Relaxed structures: Fm-3m Rh(100) on Pm-3m ScRh3(100)

2 cells of Rh(100) on 1 of ScRh3(100), with [010] along [010]; the film is strained by +2.5% and +2.5% in the plane and −2.1% along its normal. The learned potential PET-MAD placed the film on the substrate, for up to three pairs of terminations. DFT then relaxed up to 6 Å on each side of the interface, with the rest of the substrate held and the rest of the film rigid, and the same atoms of each slab alone.

The interface (23 Rh and 3 Sc atoms), relaxed in r2SCAN+rVV10:
26
Lattice="3.8909 0 0 0 3.8909 0 0 0 35.84" pbc="T T F"
Sc 0.003 0.001 6.667
Rh 1.947 1.946 6.693
Rh 1.946 0 8.577
Rh 0 1.946 8.577
Sc 3.889 0.003 10.522
Rh 1.944 1.947 10.504
Rh 1.944 0.001 12.445
Rh 3.89 1.947 12.445
Sc 3.89 0.001 14.358
Rh 1.945 1.946 14.365
Rh 1.945 0.001 16.351
Rh 3.89 1.946 16.351
Rh 3.89 0.001 18.195
Rh 1.945 1.946 18.158
Rh 1.945 0.001 20.019
Rh 0 1.946 20.019
Rh 0 0.001 21.878
Rh 1.945 1.946 21.874
Rh 1.945 0.001 23.711
Rh 0 1.946 23.711
Rh 3.89 0.002 25.564
Rh 1.945 1.947 25.564
Rh 1.943 0 27.419
Rh 3.889 1.945 27.419
Rh 0.001 0 29.161
Rh 1.946 1.945 29.161

The strained slab of Fm-3m Rh(100) alone (14 Rh atoms), relaxed in r2SCAN+rVV10:
14
Lattice="3.8909 0 0 0 3.8909 0 0 0 24" pbc="T T F"
Rh 0.002 0.001 6.536
Rh 1.948 1.947 6.536
Rh 1.947 0.001 8.299
Rh 0.002 1.946 8.299
Rh 0.002 0.001 10.155
Rh 1.947 1.947 10.155
Rh 1.948 0.001 11.999
Rh 0.002 1.947 11.999
Rh 0.002 0.002 13.852
Rh 1.947 1.948 13.852
Rh 1.946 0 15.707
Rh 0 1.946 15.707
Rh 0.003 0 17.449
Rh 1.948 1.946 17.449

The interface (23 Rh and 3 Sc atoms), relaxed in r2SCAN+rVV10:
26
Lattice="3.8909 0 0 0 3.8909 0 0 0 35.84" pbc="T T F"
Rh 0.002 1.945 6.657
Rh 1.948 3.884 6.658
Sc 0.002 0.002 8.509
Rh 1.946 1.944 8.484
Rh 0.002 1.944 10.43
Rh 1.946 3.887 10.43
Rh 1.946 1.944 12.374
Sc 0.001 3.89 12.376
Rh 0 1.945 14.323
Rh 1.946 3.89 14.323
Sc 0.001 0 16.236
Rh 1.945 1.945 16.238
Rh 3.89 1.946 18.203
Rh 1.945 3.89 18.203
Rh 1.945 1.946 20.023
Rh 3.89 0.001 20.057
Rh 1.945 0.001 21.873
Rh 3.89 1.946 21.873
Rh 3.89 0.001 23.716
Rh 1.945 1.946 23.716
Rh 1.944 0.001 25.569
Rh 3.889 1.947 25.569
Rh 1.943 1.945 27.424
Rh 3.888 3.89 27.424
Rh 0 1.945 29.166
Rh 1.946 3.89 29.166

The slab of Pm-3m ScRh3(100) alone (9 Rh and 3 Sc atoms), relaxed in r2SCAN+rVV10:
12
Lattice="3.8909 0 0 0 3.8909 0 0 0 23.04" pbc="T T F"
Rh 0.002 1.945 6.737
Rh 1.948 3.884 6.738
Sc 0.002 0.002 8.589
Rh 1.946 1.944 8.564
Rh 0.002 1.944 10.511
Rh 1.946 3.887 10.511
Rh 1.946 1.943 12.402
Sc 0.001 3.889 12.462
Rh 0.001 1.943 14.389
Rh 1.946 3.888 14.389
Rh 1.947 1.942 16.194
Sc 0.001 3.889 16.368
